Relaxed structures from a DFT study of these cases:
- tricarbonyl(trimethylenemethane)ruthenium adsorbed on a full inhibitor layer of CF3COOH (bound by CF3COOH + OH* → C2O2F3* + H2O; 3.4 per nm²) on amorphous SiO2 with 4.1 OH per nm²
- the reaction O-H* + Ru(tmm)(CO)3 → O-Ru(CO)3(tmm·H)* (Ru(tmm)(CO)3 = tricarbonyl(trimethylenemethane)ruthenium) at a full inhibitor layer of CF3COOH (bound by CF3COOH + OH* → C2O2F3* + H2O; 3.4 per nm²) on amorphous SiO2 with 4.1 OH per nm²
- the reaction [C2F3O2]* + Ru(tmm)(CO)3 → [C2F3O2]Ru(tmm)(CO)2* + CO (Ru(tmm)(CO)3 = tricarbonyl(trimethylenemethane)ruthenium) at a full inhibitor layer of CF3COOH (bound by CF3COOH + OH* → C2O2F3* + H2O; 3.4 per nm²) on amorphous SiO2 with 4.1 OH per nm²
- the reaction Ru(tmm)(CO)3 → Ru(tmm)(CO)2* + CO (Ru(tmm)(CO)3 = tricarbonyl(trimethylenemethane)ruthenium) at a full inhibitor layer of CF3COOH (bound by CF3COOH + OH* → C2O2F3* + H2O; 3.4 per nm²) on amorphous SiO2 with 4.1 OH per nm²
- tricarbonyl(trimethylenemethane)ruthenium adsorbed on a full inhibitor layer of CF3COOH (bound by CF3COOH + OH* → C2O2F3* + H2O; 3.4 per nm²), less one molecule per cell, on amorphous SiO2 with 4.1 OH per nm²
- the reaction O-H* + Ru(tmm)(CO)3 → O-Ru(CO)3(tmm·H)* (Ru(tmm)(CO)3 = tricarbonyl(trimethylenemethane)ruthenium) at a full inhibitor layer of CF3COOH (bound by CF3COOH + OH* → C2O2F3* + H2O; 3.4 per nm²), less one molecule per cell, on amorphous SiO2 with 4.1 OH per nm²
- the reaction [C2F3O2]* + Ru(tmm)(CO)3 → [C2F3O2]Ru(tmm)(CO)2* + CO (Ru(tmm)(CO)3 = tricarbonyl(trimethylenemethane)ruthenium) at a full inhibitor layer of CF3COOH (bound by CF3COOH + OH* → C2O2F3* + H2O; 3.4 per nm²), less one molecule per cell, on amorphous SiO2 with 4.1 OH per nm²
- the reaction Ru(tmm)(CO)3 → Ru(tmm)(CO)2* + CO (Ru(tmm)(CO)3 = tricarbonyl(trimethylenemethane)ruthenium) at a full inhibitor layer of CF3COOH (bound by CF3COOH + OH* → C2O2F3* + H2O; 3.4 per nm²), less one molecule per cell, on amorphous SiO2 with 4.1 OH per nm²

They can include metastable forms and reference structures, such as a clean host or a free molecule. Learned potentials proposed many of the starting structures, and made any amorphous part.

A slab (C17F15H13O68RuSi29), relaxed in r2SCAN+rVV10 with the first 34 atoms held:
143
Lattice="12.0481 0 0 -0.1842 12.0409 0 0 0 30" pbc="T T F"
H 6.495 8.504 6
H 1.397 2.37 6.221
H 5.891 4.253 6.189
H 11.44 11.547 6.236
O 0.269 11.591 6.618
O 0.771 2.226 6.933
O 8.161 3.645 7.092
H 10.633 4.226 7.212
Si 6.606 3.958 7.436
Si 6.571 8.685 7.449
Si 0.771 0.764 7.654
O 7.192 10.182 7.744
H 2.94 4.14 7.884
Si 9.444 3.98 8.027
O 5.941 2.668 8.148
O 7.549 7.546 8.092
O 5.076 8.57 8.086
O 2.237 0.405 8.21
O 6.488 5.182 8.481
O 9.145 0.083 8.704
O 11.695 0.874 8.784
O 9.067 5.368 8.81
O 3.884 10.753 8.875
O 9.703 2.679 8.951
Si 7.654 6.183 8.968
Si 7.948 10.878 9.001
Si 3.326 0.06 9.346
Si 10.2 1.178 9.301
Si 4.285 9.267 9.312
O 8.806 9.659 9.647
O 2.968 8.441 9.835
O 6.863 11.426 10.101
O 5.329 9.28 10.562
O 2.308 11.819 10.685
Si 3.011 4.3 9.325
O 3.017 5.895 9.455
O 4.472 1.163 9.658
Si 5.351 2.518 9.655
O 4.378 3.749 9.988
O 1.8 3.585 10.132
O 7.324 6.447 10.522
Si 2.841 7.02 10.572
O 6.539 2.629 10.763
O 10.338 1.115 10.909
Si 9.19 9.487 11.221
O 1.393 6.761 11.265
O 10.664 10.035 11.503
O 11.744 3.297 11.551
O 4.121 7.034 11.583
O 9.036 3.196 11.748
Si 1.319 3.316 11.659
O 9.018 7.972 11.737
Si 7.103 11.499 11.71
Si 10.458 2.398 11.905
Si 4.975 8.389 11.922
Si 7.598 2.468 11.966
Si 7.687 7.074 11.956
Si 2.002 0.289 12.136
O 7.925 0.888 12.084
O 8.161 10.366 12.096
O 1.964 1.922 12.206
O 0.312 11.82 12.324
O 6.412 7.922 12.51
O 1.749 4.575 12.612
O 5.859 11.319 12.735
Si 1.207 6.109 12.752
Si 11.392 10.646 12.809
O 4.024 9.245 12.903
O 8.049 5.919 13.021
O 2.766 11.592 13.218
O 10.718 1.886 13.413
O 7.047 2.875 13.445
O 11.751 6.039 13.4
O 0.153 9.394 13.42
O 1.913 7.268 13.651
O 10.321 11.33 13.847
Si 3.353 10.276 13.962
Si 10.217 0.767 14.441
F 4.792 5.295 14.419
Si 1.123 8.503 14.363
Si 5.86 11.414 14.369
Si 8.593 5.609 14.498
O 9.203 4.122 14.597
O 6.134 0.896 14.846
Si 7.318 1.979 14.773
O 8.701 1.139 14.857
Si 11.329 6.468 14.918
O 2.259 9.513 14.884
O 7.19 10.563 14.891
O 4.525 10.767 14.949
O 9.737 6.652 14.971
O 1.051 0.367 15.275
O 0.103 7.776 15.413
F 9.32 9.203 15.379
H 9.494 3.842 15.49
O 1.793 5.04 15.524
O 7.281 5.689 15.511
C 4.935 6.037 15.532
C 6.352 6.652 15.531
F 4.023 6.995 15.522
O 6.553 7.827 15.501
O 10.995 0.859 15.906
O 11.656 5.26 16.03
C 0.194 0.454 16.109
O 7.069 2.854 16.156
C 0.854 4.833 16.237
C 7.425 10.418 16.195
C 8.75 9.684 16.479
F 4.746 5.248 16.591
F 9.598 10.575 17.027
O 9.048 3.332 17.132
O 6.759 10.852 17.088
C 7.849 3.226 17.152
F 8.574 8.696 17.352
F 0.106 2.968 17.476
C 0.946 4.017 17.542
H 2.775 10.242 17.544
C 0.454 0.003 17.566
F 0.339 10.696 17.55
F 2.177 3.568 17.725
H 1.678 8.062 17.889
H 4.567 10.443 17.898
F 1.623 0.474 17.992
C 3.677 9.835 17.979
C 3.817 8.416 18.051
C 2.607 7.696 18.313
F 11.548 0.367 18.408
F 5.817 3.11 18.413
C 7.049 3.604 18.423
F 6.974 4.945 18.487
H 2.668 6.629 18.49
F 0.593 4.771 18.584
H 5.882 8.523 18.708
C 4.963 7.951 18.768
H 5.065 6.89 18.963
F 7.689 3.165 19.5
Ru 3.372 8.941 20.011
C 1.746 9.859 20.411
O 0.768 10.42 20.609
C 4.532 10.138 20.951
C 3.244 7.598 21.371
O 5.249 10.856 21.477
O 3.173 6.766 22.152

A slab (C17F15H13O68RuSi29), relaxed in r2SCAN+rVV10 with the first 34 atoms held:
143
Lattice="12.0481 0 0 -0.1842 12.0409 0 0 0 30" pbc="T T F"
H 6.495 8.504 6
H 1.397 2.37 6.221
H 5.891 4.253 6.189
H 11.44 11.547 6.236
O 0.269 11.591 6.618
O 0.771 2.226 6.933
O 8.161 3.645 7.092
H 10.633 4.226 7.212
Si 6.606 3.958 7.436
Si 6.571 8.685 7.449
Si 0.771 0.764 7.654
O 7.192 10.182 7.744
H 2.94 4.14 7.884
Si 9.444 3.98 8.027
O 5.941 2.668 8.148
O 7.549 7.546 8.092
O 5.076 8.57 8.086
O 2.237 0.405 8.21
O 6.488 5.182 8.481
O 9.145 0.083 8.704
O 11.695 0.874 8.784
O 9.067 5.368 8.81
O 3.884 10.753 8.875
O 9.703 2.679 8.951
Si 7.654 6.183 8.968
Si 7.948 10.878 9.001
Si 3.326 0.06 9.346
Si 10.2 1.178 9.301
Si 4.285 9.267 9.312
O 8.806 9.659 9.647
O 2.968 8.441 9.835
O 6.863 11.426 10.101
O 5.329 9.28 10.562
O 2.308 11.819 10.685
Si 3.003 4.3 9.329
O 2.993 5.895 9.466
O 4.471 1.166 9.659
Si 5.35 2.522 9.656
O 4.376 3.754 9.985
O 1.8 3.581 10.143
O 7.319 6.452 10.518
Si 2.838 7.023 10.582
O 6.535 2.639 10.769
O 10.334 1.111 10.909
Si 9.203 9.481 11.214
O 1.402 6.776 11.302
O 10.688 10.01 11.477
O 11.745 3.287 11.565
O 4.13 7.032 11.577
Si 1.32 3.314 11.671
O 9.02 7.969 11.735
Si 7.112 11.491 11.709
O 9.039 3.188 11.759
Si 10.459 2.387 11.914
Si 4.975 8.389 11.921
Si 7.596 2.47 11.971
Si 7.684 7.078 11.952
Si 2.008 0.288 12.137
O 7.912 0.888 12.084
O 8.189 10.375 12.091
O 1.972 1.921 12.216
O 0.315 11.823 12.309
O 6.417 7.938 12.504
O 1.742 4.572 12.629
O 5.88 11.284 12.744
Si 1.21 6.108 12.783
Si 11.415 10.627 12.78
O 4.014 9.238 12.901
O 8.029 5.914 13.011
O 2.771 11.59 13.221
O 10.722 1.861 13.419
O 11.747 6.054 13.419
O 0.206 9.389 13.378
O 7.053 2.87 13.458
O 1.93 7.243 13.703
O 10.326 11.292 13.81
Si 3.355 10.272 13.964
Si 10.217 0.72 14.419
F 4.58 5.67 14.394
Si 1.133 8.502 14.37
Si 5.874 11.394 14.375
Si 8.57 5.63 14.494
O 9.206 4.156 14.602
O 6.134 0.882 14.837
O 8.702 1.097 14.833
Si 7.328 1.954 14.77
Si 11.293 6.51 14.921
O 9.697 6.706 14.942
O 2.269 9.511 14.9
O 7.207 10.557 14.925
O 4.536 10.747 14.95
O 1.018 0.242 15.263
O 0.07 7.82 15.402
O 6.573 7.842 15.419
H 9.487 3.87 15.496
O 7.241 5.686 15.495
C 6.344 6.675 15.534
F 9.395 9.293 15.514
O 1.716 5.02 15.601
C 4.904 6.119 15.623
O 10.971 0.764 15.901
F 4.054 7.084 15.959
C 0.168 0.357 16.101
O 11.578 5.323 16.061
O 7.145 2.792 16.184
C 7.413 10.434 16.234
C 0.756 4.855 16.295
F 4.79 5.113 16.482
C 8.725 9.702 16.585
O 9.15 3.272 17.109
O 6.719 10.879 17.103
F 0.19 2.795 17.225
C 7.973 3.035 17.187
F 9.507 10.569 17.256
F 8.49 8.663 17.382
C 0.769 3.972 17.559
H 2.762 10.068 17.624
H 4.592 10.21 17.604
F 0.308 10.639 17.596
C 0.258 11.988 17.566
F 1.621 0.415 17.964
F 2.009 3.732 17.956
O 1.633 6.831 18.122
C 3.691 10.049 18.177
F 11.553 0.348 18.415
O 6.239 6.925 18.368
C 7.234 2.965 18.542
F 6.166 3.763 18.538
F 0.073 4.494 18.56
F 6.828 1.706 18.745
C 2.47 7.341 18.721
C 5.328 7.444 18.838
F 8.04 3.324 19.53
Ru 3.83 8.333 19.608
C 3.68 10.409 19.561
H 5.842 10.361 19.712
H 1.551 10.044 19.781
C 4.916 10.192 20.248
C 2.51 10.016 20.282
C 3.854 7.395 21.282
H 4.946 10.332 21.322
H 2.491 10.148 21.357
O 3.849 6.864 22.295

A slab (C17F15H13O68RuSi29), relaxed in r2SCAN+rVV10 with the first 34 atoms held:
143
Lattice="12.0481 0 0 -0.1842 12.0409 0 0 0 30" pbc="T T F"
H 6.495 8.504 6
H 1.397 2.37 6.221
H 5.891 4.253 6.189
H 11.44 11.547 6.236
O 0.269 11.591 6.618
O 0.771 2.226 6.933
O 8.161 3.645 7.092
H 10.633 4.226 7.212
Si 6.606 3.958 7.436
Si 6.571 8.685 7.449
Si 0.771 0.764 7.654
O 7.192 10.182 7.744
H 2.94 4.14 7.884
Si 9.444 3.98 8.027
O 5.941 2.668 8.148
O 7.549 7.546 8.092
O 5.076 8.57 8.086
O 2.237 0.405 8.21
O 6.488 5.182 8.481
O 9.145 0.083 8.704
O 11.695 0.874 8.784
O 9.067 5.368 8.81
O 3.884 10.753 8.875
O 9.703 2.679 8.951
Si 7.654 6.183 8.968
Si 7.948 10.878 9.001
Si 3.326 0.06 9.346
Si 10.2 1.178 9.301
Si 4.285 9.267 9.312
O 8.806 9.659 9.647
O 2.968 8.441 9.835
O 6.863 11.426 10.101
O 5.329 9.28 10.562
O 2.308 11.819 10.685
Si 3.003 4.301 9.329
O 2.993 5.895 9.465
O 4.471 1.166 9.659
Si 5.35 2.522 9.655
O 4.376 3.754 9.985
O 1.8 3.582 10.143
O 7.32 6.451 10.519
Si 2.838 7.024 10.582
O 6.535 2.639 10.768
O 10.334 1.111 10.909
Si 9.203 9.481 11.215
O 1.402 6.776 11.302
O 10.689 10.009 11.477
O 11.744 3.287 11.564
O 4.129 7.032 11.577
Si 1.319 3.315 11.671
O 9.019 7.969 11.735
Si 7.113 11.492 11.709
O 9.039 3.189 11.759
Si 10.458 2.387 11.914
Si 4.975 8.39 11.921
Si 7.595 2.471 11.97
Si 7.683 7.078 11.953
Si 2.008 0.289 12.137
O 7.911 0.889 12.084
O 8.19 10.376 12.091
O 1.972 1.922 12.216
O 0.314 11.824 12.309
O 6.416 7.938 12.505
O 1.74 4.573 12.63
O 5.881 11.283 12.744
Si 1.209 6.109 12.783
Si 11.415 10.628 12.78
O 4.014 9.238 12.899
O 8.028 5.915 13.012
O 2.77 11.591 13.222
O 10.721 1.862 13.418
O 11.746 6.057 13.418
O 0.206 9.39 13.379
O 7.052 2.873 13.456
O 1.93 7.245 13.702
O 10.324 11.293 13.809
Si 3.355 10.272 13.964
Si 10.214 0.721 14.418
F 4.579 5.667 14.412
Si 1.133 8.503 14.37
Si 5.874 11.395 14.375
Si 8.569 5.634 14.497
O 9.205 4.159 14.608
O 6.132 0.884 14.834
O 8.699 1.1 14.832
Si 7.326 1.957 14.768
Si 11.292 6.513 14.921
O 9.697 6.711 14.942
O 2.27 9.511 14.9
O 7.208 10.561 14.928
O 4.537 10.748 14.949
O 1.01 0.225 15.265
O 0.071 7.821 15.403
O 6.576 7.847 15.421
H 9.482 3.873 15.503
O 7.242 5.692 15.499
C 6.345 6.682 15.539
F 9.403 9.308 15.534
O 1.717 5.028 15.603
C 4.906 6.127 15.636
O 10.968 0.766 15.9
F 4.057 7.094 15.966
C 0.162 0.351 16.103
O 11.578 5.326 16.061
O 7.142 2.797 16.179
C 7.405 10.433 16.238
C 0.757 4.861 16.297
F 4.795 5.128 16.505
C 8.721 9.714 16.599
O 9.144 3.265 17.116
O 6.701 10.869 17.103
F 0.203 2.798 17.225
C 7.968 3.025 17.189
F 9.488 10.59 17.274
F 8.49 8.674 17.395
C 0.772 3.98 17.561
H 2.742 10.072 17.615
H 4.57 10.234 17.591
F 0.293 10.64 17.607
C 0.25 11.989 17.57
F 1.615 0.413 17.965
F 2.011 3.749 17.964
O 1.646 6.832 18.138
C 3.672 10.068 18.167
F 11.547 0.358 18.417
O 6.24 6.955 18.377
C 7.221 2.943 18.539
F 6.201 3.802 18.561
F 0.067 4.497 18.559
F 6.742 1.703 18.695
C 2.477 7.355 18.732
C 5.33 7.478 18.843
F 8.043 3.218 19.542
C 3.659 10.438 19.548
Ru 3.829 8.365 19.611
H 5.821 10.409 19.694
H 1.534 10.055 19.776
C 4.898 10.24 20.234
C 2.494 10.041 20.275
C 3.858 7.446 21.296
H 2.477 10.181 21.349
H 4.93 10.39 21.307
O 3.856 6.927 22.315

A slab (C10F15H7O65Si29), relaxed in r2SCAN+rVV10 with the first 34 atoms held:
126
Lattice="12.0481 0 0 -0.1842 12.0409 0 0 0 27.5" pbc="T T F"
H 6.495 8.504 6
H 1.397 2.37 6.221
H 5.891 4.253 6.189
H 11.44 11.547 6.235
O 0.269 11.591 6.618
O 0.771 2.226 6.933
O 8.161 3.645 7.092
H 10.633 4.226 7.212
Si 6.606 3.958 7.436
Si 6.571 8.685 7.449
Si 0.771 0.764 7.654
O 7.192 10.182 7.743
H 2.94 4.14 7.884
Si 9.444 3.98 8.027
O 5.941 2.668 8.148
O 7.549 7.546 8.092
O 5.076 8.57 8.086
O 2.237 0.405 8.21
O 6.488 5.182 8.481
O 9.145 0.083 8.704
O 11.695 0.874 8.784
O 9.067 5.368 8.81
O 3.884 10.753 8.875
O 9.703 2.679 8.951
Si 7.654 6.183 8.968
Si 7.948 10.878 9
Si 3.326 0.06 9.347
Si 10.2 1.178 9.301
Si 4.285 9.267 9.312
O 8.806 9.659 9.647
O 2.968 8.441 9.835
O 6.863 11.426 10.101
O 5.329 9.28 10.562
O 2.308 11.819 10.685
Si 3.004 4.3 9.326
O 3.002 5.895 9.46
O 4.471 1.164 9.658
Si 5.349 2.52 9.655
O 4.374 3.751 9.986
O 1.796 3.585 10.135
O 7.322 6.45 10.521
Si 2.841 7.022 10.576
O 6.532 2.637 10.77
O 10.335 1.112 10.909
Si 9.2 9.484 11.215
O 1.4 6.773 11.286
O 10.682 10.02 11.482
O 11.741 3.293 11.557
O 4.13 7.031 11.575
Si 1.316 3.315 11.662
O 9.02 7.972 11.735
Si 7.109 11.492 11.711
O 9.035 3.192 11.75
Si 10.455 2.393 11.908
Si 4.976 8.388 11.921
Si 7.595 2.469 11.971
Si 7.687 7.079 11.954
Si 2.008 0.29 12.138
O 7.913 0.888 12.085
O 8.184 10.374 12.093
O 1.966 1.923 12.205
O 0.32 11.813 12.322
O 6.416 7.931 12.51
O 1.743 4.574 12.618
O 5.878 11.286 12.748
Si 1.212 6.111 12.769
Si 11.406 10.629 12.791
O 4.016 9.236 12.901
O 8.045 5.921 13.016
O 2.777 11.594 13.216
O 10.714 1.872 13.413
O 11.749 6.053 13.406
O 0.17 9.378 13.4
O 7.057 2.871 13.458
O 1.928 7.256 13.68
O 10.331 11.305 13.828
Si 3.356 10.275 13.961
Si 10.223 0.738 14.428
F 4.609 5.675 14.39
Si 1.129 8.501 14.368
Si 5.872 11.393 14.382
Si 8.584 5.62 14.496
O 9.213 4.143 14.594
O 6.135 0.884 14.837
O 8.707 1.106 14.847
Si 7.329 1.954 14.771
Si 11.313 6.486 14.919
O 2.257 9.522 14.887
O 7.202 10.559 14.935
O 9.718 6.68 14.968
O 4.531 10.748 14.95
O 1.084 0.555 15.2
O 0.095 7.788 15.415
H 9.497 3.848 15.484
O 1.768 5.047 15.516
O 7.253 5.676 15.494
O 6.607 7.839 15.508
C 4.919 6.126 15.62
C 6.364 6.672 15.559
F 9.373 9.285 15.557
O 11.005 0.802 15.894
F 4.07 7.095 15.945
O 11.632 5.272 16.03
C 0.241 0.506 16.051
O 7.137 2.802 16.181
C 0.827 4.83 16.224
C 7.385 10.44 16.254
F 4.793 5.124 16.484
C 8.712 9.739 16.618
O 9.152 3.253 17.096
O 6.669 10.873 17.106
C 7.968 3.054 17.177
F 9.494 10.643 17.235
F 0.06 2.953 17.438
F 0.411 10.677 17.393
C 0.922 3.983 17.508
F 8.502 8.732 17.464
C 0.381 12.022 17.468
F 2.146 3.504 17.661
F 1.762 0.407 17.856
F 11.709 0.33 18.376
C 7.219 3.112 18.527
F 6.428 4.194 18.546
F 0.603 4.722 18.572
F 6.463 2.027 18.686
F 8.081 3.195 19.529

A slab (C10F15H7O65Si29), relaxed in r2SCAN+rVV10 with the first 34 atoms held:
126
Lattice="12.0481 0 0 -0.1842 12.0409 0 0 0 27.5" pbc="T T F"
H 6.495 8.504 6
H 1.397 2.37 6.221
H 5.891 4.253 6.189
H 11.44 11.547 6.235
O 0.269 11.591 6.618
O 0.771 2.226 6.933
O 8.161 3.645 7.092
H 10.633 4.226 7.212
Si 6.606 3.958 7.436
Si 6.571 8.685 7.449
Si 0.771 0.764 7.654
O 7.192 10.182 7.743
H 2.94 4.14 7.884
Si 9.444 3.98 8.027
O 5.941 2.668 8.148
O 7.549 7.546 8.092
O 5.076 8.57 8.086
O 2.237 0.405 8.21
O 6.488 5.182 8.481
O 9.145 0.083 8.704
O 11.695 0.874 8.784
O 9.067 5.368 8.81
O 3.884 10.753 8.875
O 9.703 2.679 8.951
Si 7.654 6.183 8.968
Si 7.948 10.878 9
Si 3.326 0.06 9.347
Si 10.2 1.178 9.301
Si 4.285 9.267 9.312
O 8.806 9.659 9.647
O 2.968 8.441 9.835
O 6.863 11.426 10.101
O 5.329 9.28 10.562
O 2.308 11.819 10.685
Si 3.017 4.297 9.326
O 3.041 5.893 9.447
O 4.471 1.16 9.655
Si 5.352 2.512 9.651
O 4.381 3.742 9.991
O 1.806 3.596 10.144
O 7.325 6.436 10.528
Si 2.862 7.018 10.559
O 6.547 2.613 10.744
O 10.331 1.107 10.907
O 1.402 6.781 11.228
Si 9.175 9.484 11.228
O 11.728 3.29 11.525
O 10.645 10.028 11.54
O 4.13 7.034 11.58
O 9.028 3.195 11.744
Si 1.299 3.313 11.66
O 9.01 7.966 11.735
Si 7.09 11.502 11.708
Si 10.446 2.394 11.895
Si 4.984 8.386 11.926
Si 7.593 2.459 11.955
Si 7.689 7.059 11.967
Si 1.978 0.279 12.132
O 7.934 0.881 12.08
O 8.127 10.35 12.097
O 1.94 1.916 12.21
O 0.286 11.817 12.331
O 6.416 7.914 12.527
O 1.687 4.583 12.622
Si 1.159 6.126 12.692
O 5.821 11.359 12.71
Si 11.378 10.64 12.845
O 4.036 9.245 12.909
O 8.078 5.92 13.043
O 2.717 11.569 13.228
O 11.673 6.148 13.258
O 10.712 1.89 13.403
O 7.011 2.865 13.414
O 0.158 9.391 13.448
O 1.893 7.2 13.675
O 10.288 11.335 13.861
Si 3.334 10.262 13.966
Si 5.818 11.452 14.344
Si 10.197 0.782 14.435
Si 1.114 8.467 14.376
Si 8.567 5.591 14.532
O 9.059 4.055 14.64
O 5.434 5.378 14.558
O 6.111 0.921 14.841
O 8.677 1.152 14.841
Si 7.298 2.003 14.758
O 7.125 10.55 14.825
Si 11.378 6.396 14.851
O 2.284 9.444 14.888
O 4.491 10.806 14.943
F 9.119 9.022 14.965
O 9.797 6.496 15.061
C 6.033 6.009 15.371
O 0.093 7.718 15.408
O 0.673 11.915 15.434
H 9.415 3.805 15.516
F 2.75 4.53 15.623
O -0.033 5.048 15.568
O 7.354 5.99 15.596
F 1.427 2.823 15.782
F 5.657 8.28 15.779
O 10.983 0.966 15.888
O 7.024 2.883 16.134
C 7.615 10.518 16.063
C 0.127 0.458 16.183
C 8.808 9.54 16.157
F 4.049 6.921 16.298
C 5.367 7.06 16.289
C 1.857 3.929 16.422
F 9.884 10.186 16.629
C 0.696 4.914 16.691
F 8.516 8.545 16.994
O 7.238 11.145 17.006
C 7.774 3.203 17.176
O 8.971 3.317 17.2
F 2.457 3.569 17.542
F 5.823 7.017 17.535
C 0.454 0.673 17.678
O 0.529 5.481 17.72
F 1.755 0.535 17.892
F 0.07 1.884 18.095
F 5.867 4.256 18.096
C 6.883 3.441 18.415
F 11.659 11.794 18.395
F 6.378 2.276 18.825
F 7.581 3.987 19.397

A slab (C17F15H13O68RuSi29), relaxed in r2SCAN+rVV10 with the first 34 atoms held:
143
Lattice="12.0481 0 0 -0.1842 12.0409 0 0 0 30" pbc="T T F"
H 6.495 8.504 6
H 1.397 2.37 6.221
H 5.891 4.253 6.189
H 11.44 11.547 6.236
O 0.269 11.591 6.618
O 0.771 2.226 6.933
O 8.161 3.645 7.092
H 10.633 4.226 7.212
Si 6.606 3.958 7.436
Si 6.571 8.685 7.449
Si 0.771 0.764 7.654
O 7.192 10.182 7.744
H 2.94 4.14 7.884
Si 9.444 3.98 8.027
O 5.941 2.668 8.148
O 7.549 7.546 8.092
O 5.076 8.57 8.086
O 2.237 0.405 8.21
O 6.488 5.182 8.481
O 9.145 0.083 8.704
O 11.695 0.874 8.784
O 9.067 5.368 8.81
O 3.884 10.753 8.875
O 9.703 2.679 8.951
Si 7.654 6.183 8.968
Si 7.948 10.878 9.001
Si 3.326 0.06 9.346
Si 10.2 1.178 9.301
Si 4.285 9.267 9.312
O 8.806 9.659 9.647
O 2.968 8.441 9.835
O 6.863 11.426 10.101
O 5.329 9.28 10.562
O 2.308 11.819 10.685
Si 3.021 4.314 9.319
O 3.111 5.909 9.412
O 4.478 1.153 9.655
Si 5.35 2.511 9.654
O 4.36 3.724 9.995
O 1.78 3.681 10.148
O 7.342 6.408 10.548
Si 2.881 7.012 10.536
O 6.522 2.638 10.772
O 10.297 1.085 10.911
O 1.397 6.763 11.137
Si 9.185 9.459 11.22
O 11.706 3.262 11.51
O 10.663 10.012 11.489
O 4.119 7.037 11.59
O 9.024 3.199 11.686
Si 1.27 3.351 11.65
Si 7.108 11.482 11.709
O 8.98 7.954 11.757
Si 10.42 2.382 11.885
Si 4.963 8.404 11.926
Si 7.589 2.492 11.968
Si 7.664 7.027 12.011
Si 1.951 0.321 12.105
O 7.85 0.896 12.125
O 8.198 10.383 12.093
O 1.949 1.961 12.173
O 0.239 11.901 12.263
O 6.39 7.926 12.527
O 1.575 4.629 12.636
Si 1.087 6.188 12.613
O 5.88 11.162 12.713
Si 11.356 10.7 12.777
O 3.967 9.268 12.862
O 11.57 6.328 13.074
O 7.971 5.923 13.164
O 2.666 11.607 13.211
O 10.617 1.932 13.424
O 0.178 9.48 13.375
O 7.16 2.979 13.457
O 1.842 7.247 13.591
O 10.244 11.365 13.794
Si 3.292 10.296 13.927
Si 1.099 8.526 14.3
Si 5.82 11.376 14.329
Si 10.13 0.784 14.439
O 6.077 0.903 14.579
Si 11.149 6.661 14.614
Si 7.235 1.999 14.74
O 9.619 7.062 14.745
F 0.951 2.789 14.849
O 5.648 5.24 14.848
Si 8.324 6.039 14.77
O 8.646 1.208 14.919
O 2.253 9.477 14.864
O 4.442 10.838 14.902
O 7.089 10.617 15.084
O 0.657 11.894 15.229
O 11.656 5.227 15.322
O 0.036 7.795 15.295
C 5.86 6.287 15.391
O 7.034 6.919 15.444
F 4.691 8.304 15.546
O 8.707 4.859 15.749
O 10.974 0.844 15.882
F 2.066 4.317 15.907
C 1.031 3.487 15.987
F 3.575 6.495 15.957
F 9.367 9.621 16.021
C 0.078 0.212 16.08
O 6.703 2.813 16.069
C 4.757 7.087 16.1
C 11.79 4.308 16.204
C 7.073 10.248 16.383
C 8.503 10.078 16.933
F 1.218 2.641 16.993
F 3.942 2.56 16.968
C 6.216 2.105 17.095
O 6.128 10.099 17.086
O 11.069 4.053 17.151
O 6.563 1.015 17.438
F 5.005 7.228 17.401
F 8.947 11.271 17.361
C 10.431 6.99 17.586
C 0.165 11.932 17.566
H 8.86 2.732 17.691
C 5.011 2.824 17.736
F 5.162 4.158 17.789
Ru 9.42 5.272 17.787
F 11.797 10.675 17.792
F 1.466 11.997 17.821
O 10.99 7.909 17.965
F 8.491 9.241 17.968
H 7.406 3.69 18.096
F 11.749 0.705 18.397
C 8.419 3.45 18.387
C 7.947 6.167 18.486
F 4.776 2.377 18.959
O 7.079 6.686 19.01
C 10.125 5.31 19.508
H 9.558 1.173 19.661
C 8.483 3.008 19.797
H 10.593 2.569 19.85
C 9.641 2.136 20.171
H 6.69 3.961 20.397
O 10.574 5.368 20.554
C 7.541 3.353 20.682
H 9.683 1.958 21.245
H 7.593 3.031 21.715
